Relaxed structures from a DFT study of Hf(OMe)4 adsorbed on β-Si3N4(0001) with 6.0 NH2 and 6.0 NH per nm²

They can include metastable forms and reference structures, such as a clean host or a free molecule. Learned potentials proposed many of the starting structures, and made any amorphous part.

A slab (C4H57HfN69O4Si45), relaxed in r2SCAN+rVV10 with the first 60 atoms held:
180
Lattice="13.1581 0 0 -6.5791 11.3953 0 0 0 33" pbc="T T F"
H 10.907 0.976 5
H 6.859 1.361 5
H 1.971 1.461 5
H 4.328 4.775 5
H 0.28 5.159 5
H 8.55 5.26 5
H -2.251 8.573 5
H 6.859 8.957 5
H 1.971 9.058 5
H 4.546 1.866 5.36
H -0.657 2.727 5.36
H 9.268 3.005 5.359
H -2.033 5.664 5.36
H 5.922 6.525 5.36
H 2.689 6.803 5.359
H 4.546 9.463 5.36
H -0.657 10.323 5.36
H -3.89 10.602 5.359
N 8.772 0 6.197
Si 10.487 0.212 6.197
Si 7.731 1.379 6.197
Si 1.52 2.207 6.197
N -0.203 2.392 6.197
N 4.609 2.426 6.197
N 8.752 2.779 6.197
N 2.193 3.798 6.197
Si 3.908 4.011 6.197
Si 1.152 5.177 6.197
Si 8.099 6.006 6.197
N -1.97 6.225 6.197
N 6.376 6.191 6.197
N 2.173 6.577 6.197
N -4.386 7.597 6.197
Si -2.672 7.809 6.197
Si 7.731 8.975 6.197
Si 1.52 9.804 6.197
N -0.203 9.989 6.197
N 4.609 10.023 6.197
N -4.406 10.375 6.197
N 4.386 0 7.649
N 10.985 1.02 7.649
N 1.97 1.372 7.649
N 6.782 1.406 7.649
Si 5.059 1.591 7.649
Si -1.152 2.42 7.649
Si 9.251 3.586 7.649
N -2.193 3.799 7.649
N 4.406 4.818 7.649
N 0.203 5.205 7.649
N 8.549 5.171 7.649
Si -1.52 5.389 7.649
Si 5.427 6.218 7.649
Si 2.672 7.384 7.649
N 4.386 7.597 7.649
N -2.173 8.617 7.649
N 1.97 8.969 7.649
N 6.782 9.003 7.649
Si 5.059 9.188 7.649
Si -1.152 10.017 7.649
Si -3.908 11.183 7.649
N 8.772 0 9.126
Si 10.492 0.201 9.102
Si 7.739 1.388 9.102
Si 1.507 2.211 9.094
N -0.22 2.388 9.099
N 4.615 2.414 9.101
N 8.759 2.793 9.096
N 2.191 3.799 9.123
Si 3.91 4.004 9.103
Si 1.157 5.191 9.106
Si 8.084 6.005 9.103
N -1.961 6.208 9.098
N 6.359 6.189 9.097
N 2.18 6.592 9.093
N -4.386 7.595 9.13
Si -2.664 7.793 9.101
Si 7.738 8.984 9.101
Si 1.508 9.805 9.101
N -0.218 9.988 9.094
N 4.619 10.013 9.094
N -4.398 10.387 9.092
N 1.964 1.378 10.544
Si -3.906 11.195 10.547
N 10.979 1.004 10.559
N 6.798 1.406 10.559
Si 5.079 1.585 10.555
Si -1.166 2.403 10.56
Si 9.247 3.604 10.557
N 4.393 4.812 10.554
N 0.222 5.216 10.562
N 8.531 5.175 10.558
Si -1.494 5.384 10.562
Si 5.412 6.207 10.558
Si 2.67 7.401 10.554
N 4.388 7.602 10.646
N -2.17 8.597 10.555
N 1.956 8.977 10.554
N 6.795 9.018 10.555
Si 5.075 9.187 10.556
Si -1.161 9.999 10.553
N -2.191 3.796 10.659
N -2.189 11.392 10.65
N -0.155 2.378 11.942
N 4.583 2.475 11.928
N 8.745 2.732 11.941
N 6.418 6.213 11.941
N -2.018 6.25 11.94
N 2.171 6.533 11.929
N -0.155 10.007 11.936
N 4.569 10.055 11.94
N -4.391 10.31 11.93
Si 10.477 0.227 12.028
Si 7.731 1.361 12.018
Si 1.537 2.234 11.987
Si 3.899 4.04 12.03
Si 1.145 5.176 12.046
Si 8.113 6.007 12.021
Si -2.683 7.819 12.017
Si 7.719 8.954 12.018
Si 1.54 9.797 12.023
N 2.194 3.799 12.163
N 8.77 7.596 12.179
N 2.19 11.39 12.184
H 9.503 2.684 12.621
H -2.439 5.62 12.622
H 2.891 6.527 12.649
H 6.072 6.875 12.636
H 4.174 9.419 12.632
H -3.618 10.218 12.591
H -0.536 10.627 12.646
H -0.541 2.924 12.706
H 4.732 1.966 12.788
H 1.636 0.342 13.263
N 10.88 1.126 13.444
N 1.96 1.301 13.429
N 8.682 5.181 13.432
N -2.25 8.732 13.424
N 6.73 8.907 13.434
N 2.091 8.972 13.433
H 2.975 1.213 13.471
N 6.751 1.342 13.46
N 4.321 4.905 13.453
N 0.262 5.213 13.499
H 8.373 4.23 13.57
H 5.293 5.123 13.611
H -0.544 5.807 13.594
H 1.764 8.032 13.608
H -1.265 8.871 13.598
H 6.082 9.674 13.553
H 11.835 1.336 13.702
H 6.384 2.23 13.778
H 0.258 4.412 14.117
H 7.208 0.88 14.235
H 10.335 0.883 14.258
H 3.874 4.519 14.277
H 8.605 5.721 14.284
H -2.729 8.444 14.265
H 7.272 8.782 14.28
H 2.11 9.522 14.28
O -0.061 2.688 15.089
H -1.854 3.699 15.088
O 3.42 2.546 15.487
Hf 1.6 1.761 15.696
C -1.171 3.2 15.787
O -5.106 11.211 15.852
H 5.055 3.676 16.03
H 11.427 2.4 16.288
H 5.158 1.955 16.435
C 4.473 2.81 16.372
H -0.863 3.925 16.55
H 6.899 9.678 16.597
H -4.504 9.461 16.749
C -5.314 10.2 16.792
H 4.11 3.027 17.386
O 1.394 2.182 17.567
H -5.354 10.598 17.814
C 1.217 2.572 18.889
H 1.587 3.591 19.05
H 0.156 2.55 19.164
H 1.757 1.903 19.569

A slab (C4H57HfN69O4Si45), relaxed in r2SCAN+rVV10 with the first 60 atoms held:
180
Lattice="13.1581 0 0 -6.5791 11.3953 0 0 0 33" pbc="T T F"
H 10.907 0.976 5
H 6.859 1.361 5
H 1.971 1.461 5
H 4.328 4.775 5
H 0.28 5.159 5
H 8.55 5.26 5
H -2.251 8.573 5
H 6.859 8.957 5
H 1.971 9.058 5
H 4.546 1.866 5.36
H -0.657 2.727 5.36
H 9.268 3.005 5.359
H -2.033 5.664 5.36
H 5.922 6.525 5.36
H 2.689 6.803 5.359
H 4.546 9.463 5.36
H -0.657 10.323 5.36
H -3.89 10.602 5.359
N 8.772 0 6.197
Si 10.487 0.212 6.197
Si 7.731 1.379 6.197
Si 1.52 2.207 6.197
N -0.203 2.392 6.197
N 4.609 2.426 6.197
N 8.752 2.779 6.197
N 2.193 3.798 6.197
Si 3.908 4.011 6.197
Si 1.152 5.177 6.197
Si 8.099 6.006 6.197
N -1.97 6.225 6.197
N 6.376 6.191 6.197
N 2.173 6.577 6.197
N -4.386 7.597 6.197
Si -2.672 7.809 6.197
Si 7.731 8.975 6.197
Si 1.52 9.804 6.197
N -0.203 9.989 6.197
N 4.609 10.023 6.197
N -4.406 10.375 6.197
N 4.386 0 7.649
N 10.985 1.02 7.649
N 1.97 1.372 7.649
N 6.782 1.406 7.649
Si 5.059 1.591 7.649
Si -1.152 2.42 7.649
Si 9.251 3.586 7.649
N -2.193 3.799 7.649
N 4.406 4.818 7.649
N 0.203 5.205 7.649
N 8.549 5.171 7.649
Si -1.52 5.389 7.649
Si 5.427 6.218 7.649
Si 2.672 7.384 7.649
N 4.386 7.597 7.649
N -2.173 8.617 7.649
N 1.97 8.969 7.649
N 6.782 9.003 7.649
Si 5.059 9.188 7.649
Si -1.152 10.017 7.649
Si -3.908 11.183 7.649
N 8.772 0 9.126
Si 10.492 0.201 9.102
Si 7.739 1.388 9.102
Si 1.507 2.211 9.094
N -0.22 2.388 9.1
N 4.615 2.414 9.1
N 8.759 2.793 9.096
N 2.19 3.799 9.122
Si 3.91 4.004 9.103
Si 1.157 5.192 9.106
Si 8.084 6.006 9.103
N -1.961 6.208 9.098
N 6.359 6.189 9.096
N 2.18 6.592 9.093
N -4.386 7.596 9.13
Si -2.664 7.793 9.101
Si 7.738 8.985 9.101
Si 1.508 9.805 9.101
N -0.218 9.988 9.094
N 4.619 10.013 9.094
N -4.398 10.387 9.092
N 1.964 1.379 10.545
Si -3.906 11.196 10.548
N 10.979 1.004 10.559
N 6.798 1.406 10.559
Si 5.079 1.585 10.555
Si -1.167 2.403 10.56
Si 9.247 3.604 10.556
N 4.393 4.813 10.553
N 0.222 5.217 10.562
N 8.531 5.176 10.558
Si -1.494 5.384 10.562
Si 5.412 6.207 10.558
Si 2.67 7.402 10.554
N 4.388 7.602 10.646
N -2.17 8.597 10.555
N 1.955 8.977 10.554
N 6.795 9.019 10.555
Si 5.075 9.187 10.556
Si -1.161 9.999 10.553
N -2.191 3.796 10.659
N -2.189 11.392 10.65
N -0.156 2.377 11.942
N 4.583 2.475 11.927
N 8.745 2.732 11.94
N 6.418 6.213 11.941
N -2.018 6.25 11.941
N 2.172 6.534 11.929
N -0.156 10.007 11.936
N 4.568 10.054 11.939
N -4.392 10.311 11.932
Si 10.477 0.227 12.028
Si 7.731 1.361 12.017
Si 1.537 2.235 11.988
Si 3.899 4.04 12.03
Si 1.146 5.177 12.045
Si 8.113 6.007 12.021
Si -2.684 7.82 12.017
Si 7.719 8.955 12.018
Si 1.54 9.797 12.023
N 2.194 3.8 12.161
N 8.77 7.596 12.179
N 2.189 11.39 12.183
H 9.502 2.684 12.621
H -2.44 5.62 12.622
H 2.892 6.527 12.649
H 6.071 6.873 12.636
H 4.174 9.419 12.632
H -3.618 10.219 12.593
H -0.537 10.626 12.646
H -0.543 2.917 12.709
H 4.738 1.967 12.787
H 1.643 0.346 13.27
N 10.879 1.124 13.445
N 1.958 1.308 13.436
N 8.681 5.181 13.432
N -2.25 8.732 13.424
N 6.729 8.906 13.434
N 2.09 8.972 13.434
H 2.973 1.23 13.484
N 6.75 1.344 13.46
N 4.319 4.904 13.453
N 0.267 5.217 13.501
H 8.37 4.23 13.569
H 5.292 5.118 13.617
H -0.543 5.808 13.591
H 1.764 8.032 13.608
H -1.265 8.87 13.598
H 6.082 9.673 13.554
H 11.833 1.333 13.706
H 6.39 2.235 13.779
H 0.247 4.405 14.104
H 7.204 0.88 14.235
H 10.333 0.879 14.259
H 3.865 4.522 14.276
H 8.605 5.721 14.284
H -2.73 8.444 14.265
H 7.269 8.778 14.28
H 2.11 9.522 14.28
H -1.973 3.516 15.047
O -0.09 2.686 15.07
O 3.375 2.584 15.523
Hf 1.569 1.768 15.701
C -1.187 3.239 15.759
O -5.108 11.215 15.852
H 4.921 3.802 16.137
H -0.894 4.138 16.314
C 4.4 2.882 16.431
H 5.144 2.075 16.462
H 11.545 2.526 16.476
H 6.93 9.669 16.62
H -4.468 9.469 16.728
C -5.284 10.2 16.793
H 4.015 3.025 17.449
O 1.317 2.182 17.568
H -5.302 10.594 17.817
C 1.062 2.59 18.872
H 0.069 3.048 18.95
H 1.802 3.328 19.203
H 1.098 1.739 19.562

A slab (C4H57HfN69O4Si45), relaxed in r2SCAN+rVV10 with the first 60 atoms held:
180
Lattice="13.1581 0 0 -6.5791 11.3953 0 0 0 33" pbc="T T F"
H 10.907 0.976 5
H 6.859 1.361 5
H 1.971 1.461 5
H 4.328 4.775 5
H 0.28 5.159 5
H 8.55 5.26 5
H -2.251 8.573 5
H 6.859 8.957 5
H 1.971 9.058 5
H 4.546 1.866 5.36
H -0.657 2.727 5.36
H 9.268 3.005 5.359
H -2.033 5.664 5.36
H 5.922 6.525 5.36
H 2.689 6.803 5.359
H 4.546 9.463 5.36
H -0.657 10.323 5.36
H -3.89 10.602 5.359
N 8.772 0 6.197
Si 10.487 0.212 6.197
Si 7.731 1.379 6.197
Si 1.52 2.207 6.197
N -0.203 2.392 6.197
N 4.609 2.426 6.197
N 8.752 2.779 6.197
N 2.193 3.798 6.197
Si 3.908 4.011 6.197
Si 1.152 5.177 6.197
Si 8.099 6.006 6.197
N -1.97 6.225 6.197
N 6.376 6.191 6.197
N 2.173 6.577 6.197
N -4.386 7.597 6.197
Si -2.672 7.809 6.197
Si 7.731 8.975 6.197
Si 1.52 9.804 6.197
N -0.203 9.989 6.197
N 4.609 10.023 6.197
N -4.406 10.375 6.197
N 4.386 0 7.649
N 10.985 1.02 7.649
N 1.97 1.372 7.649
N 6.782 1.406 7.649
Si 5.059 1.591 7.649
Si -1.152 2.42 7.649
Si 9.251 3.586 7.649
N -2.193 3.799 7.649
N 4.406 4.818 7.649
N 0.203 5.205 7.649
N 8.549 5.171 7.649
Si -1.52 5.389 7.649
Si 5.427 6.218 7.649
Si 2.672 7.384 7.649
N 4.386 7.597 7.649
N -2.173 8.617 7.649
N 1.97 8.969 7.649
N 6.782 9.003 7.649
Si 5.059 9.188 7.649
Si -1.152 10.017 7.649
Si -3.908 11.183 7.649
N 8.772 0.001 9.127
Si 10.492 0.202 9.102
Si 7.738 1.389 9.102
Si 1.504 2.205 9.106
N -0.22 2.39 9.093
N 4.62 2.414 9.099
N 8.757 2.792 9.094
N 2.193 3.796 9.123
Si 3.911 3.998 9.094
Si 1.156 5.183 9.103
Si 8.087 6.008 9.101
N -1.961 6.211 9.096
N 6.361 6.192 9.092
N 2.181 6.588 9.101
N -4.385 7.598 9.13
Si -2.664 7.797 9.103
Si 7.741 8.99 9.101
Si 1.507 9.807 9.102
N -0.219 9.988 9.096
N 4.617 10.012 9.094
N -4.396 10.392 9.098
N 4.403 4.81 10.544
Si 5.415 6.214 10.547
N 10.985 1.004 10.555
N 1.95 1.382 10.562
N 6.799 1.411 10.559
Si 5.081 1.587 10.56
Si -1.166 2.41 10.554
Si 9.244 3.6 10.556
N 10.96 3.798 10.646
N 0.214 5.198 10.554
N 8.53 5.174 10.555
Si -1.503 5.382 10.558
Si 2.666 7.404 10.556
N -2.168 8.599 10.558
N 1.962 8.983 10.559
N 6.797 9.017 10.555
Si 5.079 9.189 10.554
Si -1.166 10.005 10.556
Si -3.916 11.208 10.562
N 4.387 0.003 10.659
N 4.386 7.603 10.651
N -0.164 2.414 11.929
N 4.596 2.475 11.942
N 8.745 2.728 11.94
N -2.012 6.25 11.941
N 6.425 6.237 11.93
N 2.144 6.53 11.928
N -0.16 10.007 11.941
N 4.569 10.056 11.936
N -4.404 10.321 11.94
Si 10.482 0.234 12.023
Si 7.722 1.364 12.028
Si 1.524 2.202 12.046
Si 3.876 4.013 11.987
Si 1.13 5.155 12.03
Si 8.123 6.006 12.018
Si -2.68 7.821 12.021
Si 7.728 8.96 12.017
Si 1.534 9.813 12.018
N 8.778 0 12.184
N 2.192 3.799 12.163
N -4.384 7.596 12.18
H 9.494 2.703 12.631
H -0.518 3.042 12.648
H -2.412 5.619 12.635
H 6.118 6.951 12.592
H 4.221 9.417 12.645
H -3.648 10.271 12.622
H -0.498 10.687 12.621
H 4.311 1.867 12.703
H 2.514 6.909 12.789
H 5.468 5.038 13.264
N 10.922 1.124 13.433
N 6.74 1.264 13.444
N 4.474 4.847 13.429
N 8.658 5.174 13.434
N -2.248 8.727 13.432
N 6.721 8.88 13.424
N 1.937 1.419 13.498
N 0.168 5.088 13.451
H 4.049 5.773 13.465
N 2.042 8.974 13.46
H 1.827 0.424 13.595
H 11.899 1.312 13.607
H 8.321 4.229 13.552
H -0.506 5.822 13.607
H -1.27 8.935 13.569
H 6.107 9.663 13.598
H 6.082 1.986 13.699
H 1.459 8.21 13.776
H 2.627 1.821 14.119
H 2.209 9.601 14.236
H 7.223 0.916 14.26
H 10.437 0.865 14.28
H 0.728 4.9 14.276
H 8.498 5.705 14.281
H -2.677 8.39 14.284
H 7.211 8.609 14.265
H 4.345 0.353 15.083
O 4.274 2.41 15.092
O 2.654 5.499 15.468
Hf 4.239 4.312 15.697
C 4.381 1.192 15.789
O 5.986 5.172 15.871
H 0.862 6.356 16.017
H 5.329 1.127 16.338
C 1.908 6.296 16.346
H 2.303 7.32 16.381
H 3.565 1.073 16.512
H 7.887 4.962 16.628
C 6.955 5.51 16.816
H 7.179 6.583 16.771
H 1.916 5.896 17.369
O 3.948 3.93 17.564
H 6.626 5.276 17.837
C 3.645 3.598 18.88
H 2.561 3.567 19.037
H 4.053 2.613 19.138
H 4.068 4.332 19.575

A slab (C4H57HfN69O4Si45), relaxed in r2SCAN+rVV10 with the first 60 atoms held:
180
Lattice="13.1581 0 0 -6.5791 11.3953 0 0 0 33" pbc="T T F"
H 10.907 0.976 5
H 6.859 1.361 5
H 1.971 1.461 5
H 4.328 4.775 5
H 0.28 5.159 5
H 8.55 5.26 5
H -2.251 8.573 5
H 6.859 8.957 5
H 1.971 9.058 5
H 4.546 1.866 5.36
H -0.657 2.727 5.36
H 9.268 3.005 5.359
H -2.033 5.664 5.36
H 5.922 6.525 5.36
H 2.689 6.803 5.359
H 4.546 9.463 5.36
H -0.657 10.323 5.36
H -3.89 10.602 5.359
N 8.772 0 6.197
Si 10.487 0.212 6.197
Si 7.731 1.379 6.197
Si 1.52 2.207 6.197
N -0.203 2.392 6.197
N 4.609 2.426 6.197
N 8.752 2.779 6.197
N 2.193 3.798 6.197
Si 3.908 4.011 6.197
Si 1.152 5.177 6.197
Si 8.099 6.006 6.197
N -1.97 6.225 6.197
N 6.376 6.191 6.197
N 2.173 6.577 6.197
N -4.386 7.597 6.197
Si -2.672 7.809 6.197
Si 7.731 8.975 6.197
Si 1.52 9.804 6.197
N -0.203 9.989 6.197
N 4.609 10.023 6.197
N -4.406 10.375 6.197
N 4.386 0 7.649
N 10.985 1.02 7.649
N 1.97 1.372 7.649
N 6.782 1.406 7.649
Si 5.059 1.591 7.649
Si -1.152 2.42 7.649
Si 9.251 3.586 7.649
N -2.193 3.799 7.649
N 4.406 4.818 7.649
N 0.203 5.205 7.649
N 8.549 5.171 7.649
Si -1.52 5.389 7.649
Si 5.427 6.218 7.649
Si 2.672 7.384 7.649
N 4.386 7.597 7.649
N -2.173 8.617 7.649
N 1.97 8.969 7.649
N 6.782 9.003 7.649
Si 5.059 9.188 7.649
Si -1.152 10.017 7.649
Si -3.908 11.183 7.649
N 8.772 0 9.127
Si 10.492 0.201 9.103
Si 7.739 1.388 9.102
Si 1.507 2.211 9.094
N -0.22 2.388 9.099
N 4.615 2.414 9.101
N 8.759 2.793 9.096
N 2.191 3.799 9.123
Si 3.91 4.004 9.103
Si 1.157 5.191 9.106
Si 8.084 6.005 9.103
N -1.961 6.208 9.098
N 6.359 6.189 9.096
N 2.18 6.592 9.093
N -4.386 7.596 9.13
Si -2.664 7.793 9.101
Si 7.738 8.984 9.101
Si 1.508 9.805 9.101
N -0.218 9.988 9.094
N 4.619 10.013 9.094
N -4.398 10.387 9.092
N 1.964 1.379 10.544
Si -3.906 11.195 10.547
N 10.979 1.004 10.559
N 6.799 1.406 10.559
Si 5.079 1.585 10.555
Si -1.166 2.403 10.56
Si 9.247 3.604 10.556
N 4.394 4.812 10.554
N 0.222 5.216 10.562
N 8.531 5.175 10.558
Si -1.494 5.384 10.562
Si 5.412 6.207 10.558
Si 2.67 7.402 10.554
N 4.388 7.602 10.646
N -2.169 8.597 10.555
N 1.956 8.977 10.554
N 6.795 9.018 10.555
Si 5.075 9.187 10.556
Si -1.161 9.999 10.553
N -2.191 3.796 10.659
N -2.189 11.392 10.65
N -0.155 2.378 11.942
N 4.583 2.474 11.927
N 8.745 2.731 11.94
N -2.018 6.25 11.941
N 6.418 6.214 11.941
N 2.172 6.533 11.928
N -0.155 10.007 11.936
N 4.569 10.054 11.94
N -4.391 10.31 11.93
Si 10.478 0.227 12.028
Si 7.731 1.361 12.018
Si 1.537 2.234 11.987
Si 3.899 4.04 12.03
Si 1.146 5.177 12.045
Si 8.113 6.007 12.021
Si -2.683 7.819 12.017
Si 7.719 8.954 12.018
Si 1.54 9.797 12.023
N 2.194 3.8 12.163
N 8.77 7.596 12.179
N 2.19 11.39 12.184
H 9.503 2.684 12.621
H -2.44 5.62 12.622
H 2.892 6.527 12.649
H 6.072 6.875 12.635
H 4.174 9.419 12.632
H -3.618 10.219 12.592
H -0.536 10.627 12.646
H -0.542 2.922 12.707
H 4.73 1.965 12.788
H 1.631 0.344 13.265
N 10.882 1.126 13.445
N 1.959 1.301 13.43
N 8.681 5.18 13.432
N -2.25 8.732 13.423
N 6.73 8.907 13.433
N 2.09 8.971 13.433
H 2.973 1.21 13.47
N 6.75 1.342 13.46
N 4.322 4.905 13.453
N 0.265 5.215 13.5
H 8.372 4.229 13.569
H 5.294 5.123 13.61
H -0.546 5.803 13.59
H 1.764 8.032 13.608
H -1.265 8.871 13.598
H 6.083 9.674 13.553
H 11.837 1.332 13.702
H 6.383 2.23 13.776
H 0.253 4.406 14.107
H 7.208 0.882 14.236
H 10.339 0.878 14.26
H 3.875 4.52 14.277
H 8.607 5.72 14.284
H -2.729 8.443 14.265
H 7.27 8.78 14.28
H 2.11 9.522 14.28
O -0.056 2.693 15.084
H -1.953 3.491 15.087
O 3.424 2.545 15.487
Hf 1.604 1.765 15.698
C -1.147 3.24 15.788
O -5.101 11.216 15.858
H 5.071 3.664 16.016
H -0.857 4.155 16.318
H 5.158 1.946 16.438
C 4.481 2.807 16.368
H 11.613 2.534 16.527
H 6.905 9.689 16.619
H -4.497 9.459 16.739
C -5.301 10.204 16.799
H 4.123 3.038 17.379
O 1.388 2.195 17.566
H -5.318 10.599 17.822
C 1.164 2.613 18.873
H 0.272 3.247 18.933
H 2.015 3.191 19.25
H 1.017 1.755 19.538

A slab (C4H57HfN69O4Si45), relaxed in r2SCAN+rVV10 with the first 60 atoms held:
180
Lattice="13.1581 0 0 -6.5791 11.3953 0 0 0 33" pbc="T T F"
H 10.907 0.976 5
H 6.859 1.361 5
H 1.971 1.461 5
H 4.328 4.775 5
H 0.28 5.159 5
H 8.55 5.26 5
H -2.251 8.573 5
H 6.859 8.957 5
H 1.971 9.058 5
H 4.546 1.866 5.36
H -0.657 2.727 5.36
H 9.268 3.005 5.359
H -2.033 5.664 5.36
H 5.922 6.525 5.36
H 2.689 6.803 5.359
H 4.546 9.463 5.36
H -0.657 10.323 5.36
H -3.89 10.602 5.359
N 8.772 0 6.197
Si 10.487 0.212 6.197
Si 7.731 1.379 6.197
Si 1.52 2.207 6.197
N -0.203 2.392 6.197
N 4.609 2.426 6.197
N 8.752 2.779 6.197
N 2.193 3.798 6.197
Si 3.908 4.011 6.197
Si 1.152 5.177 6.197
Si 8.099 6.006 6.197
N -1.97 6.225 6.197
N 6.376 6.191 6.197
N 2.173 6.577 6.197
N -4.386 7.597 6.197
Si -2.672 7.809 6.197
Si 7.731 8.975 6.197
Si 1.52 9.804 6.197
N -0.203 9.989 6.197
N 4.609 10.023 6.197
N -4.406 10.375 6.197
N 4.386 0 7.649
N 10.985 1.02 7.649
N 1.97 1.372 7.649
N 6.782 1.406 7.649
Si 5.059 1.591 7.649
Si -1.152 2.42 7.649
Si 9.251 3.586 7.649
N -2.193 3.799 7.649
N 4.406 4.818 7.649
N 0.203 5.205 7.649
N 8.549 5.171 7.649
Si -1.52 5.389 7.649
Si 5.427 6.218 7.649
Si 2.672 7.384 7.649
N 4.386 7.597 7.649
N -2.173 8.617 7.649
N 1.97 8.969 7.649
N 6.782 9.003 7.649
Si 5.059 9.188 7.649
Si -1.152 10.017 7.649
Si -3.908 11.183 7.649
N 8.772 0 9.131
Si 10.493 0.2 9.101
Si 7.738 1.391 9.101
Si 1.506 2.208 9.104
N -0.219 2.393 9.095
N 4.616 2.413 9.095
N 8.761 2.792 9.095
N 2.193 3.798 9.132
Si 3.914 3.999 9.104
Si 1.159 5.189 9.104
Si 8.085 6.006 9.102
N -1.961 6.212 9.095
N 6.36 6.189 9.095
N 2.181 6.59 9.095
N -4.386 7.597 9.132
Si -2.665 7.797 9.102
Si 7.738 8.987 9.102
Si 1.505 9.804 9.101
N -0.219 9.989 9.095
N 4.617 10.009 9.095
N -4.4 10.39 9.095
N 4.383 0.001 10.649
N 10.992 1.003 10.554
N 1.949 1.378 10.56
N 6.794 1.421 10.555
Si 5.073 1.588 10.556
Si -1.162 2.41 10.556
Si 9.249 3.603 10.555
N -2.191 3.8 10.649
N 4.411 4.797 10.56
N 0.218 5.22 10.56
N 8.533 5.175 10.556
Si -1.501 5.388 10.558
Si 5.416 6.203 10.558
Si 2.667 7.398 10.556
N 4.386 7.594 10.649
N -2.169 8.601 10.556
N 1.951 8.971 10.555
N 6.794 9.015 10.556
Si 5.075 9.181 10.555
Si -1.166 10.007 10.555
Si -3.915 11.2 10.558
N -0.159 2.422 11.94
N 4.561 2.449 11.941
N 8.757 2.725 11.937
N 6.425 6.218 11.937
N -2.018 6.254 11.937
N 2.177 6.523 11.941
N -0.159 10.02 11.937
N 4.56 10.046 11.936
N -4.407 10.319 11.937
Si 10.475 0.224 12.012
Si 7.727 1.363 12.013
Si 1.536 2.209 12.028
Si 3.898 4.024 12.028
Si 1.144 5.162 12.028
Si 8.119 6.007 12.019
Si -2.683 7.826 12.019
Si 7.721 8.958 12.019
Si 1.535 9.808 12.013
N 8.772 0 12.177
N 2.193 3.798 12.19
N -4.386 7.597 12.187
H 4.132 1.815 12.615
H 9.514 2.677 12.618
H -0.494 3.111 12.614
H -2.427 5.621 12.623
H 2.941 6.469 12.614
H 6.082 6.889 12.623
H 4.14 9.415 12.618
H -3.655 10.281 12.623
H -0.496 10.7 12.618
N 10.919 1.125 13.42
N 6.724 1.297 13.42
N 2.089 1.37 13.428
N 4.347 4.923 13.428
N 0.141 5.102 13.428
N 8.679 5.173 13.428
N -2.24 8.729 13.428
N 6.719 8.89 13.428
N 2.094 8.973 13.42
H 11.902 1.331 13.529
H 6.053 2.045 13.529
H 1.782 8.019 13.53
H 1.774 0.421 13.568
H 8.361 4.222 13.558
H 5.326 5.125 13.568
H -0.522 5.85 13.569
H -1.259 8.929 13.557
H 6.054 9.64 13.557
H 10.517 0.776 14.279
H 7.227 1.122 14.279
H 2.104 1.897 14.292
H 3.882 4.675 14.292
H 0.59 4.823 14.291
H 8.603 5.707 14.283
H -2.665 8.395 14.283
H 7.22 8.689 14.283
H 1.993 9.496 14.279
H 4.272 1.087 15.011
H -1.193 3.352 15.009
H 3.497 6.954 15.011
H -0.649 1.817 15.718
H 5.325 2.334 15.711
H 1.895 7.246 15.72
C 4.476 1.672 15.912
C -0.791 2.886 15.912
C 2.893 6.836 15.914
O 3.349 2.421 16.271
O 0.425 3.482 16.266
O 2.804 5.484 16.266
H 4.752 0.988 16.721
H -1.52 2.999 16.721
H 3.354 7.412 16.724
Hf 2.192 3.796 16.943
O 2.191 3.799 18.858
C 2.194 3.805 20.251
H 2.57 2.854 20.64
H 1.181 3.958 20.638
H 2.832 4.609 20.632
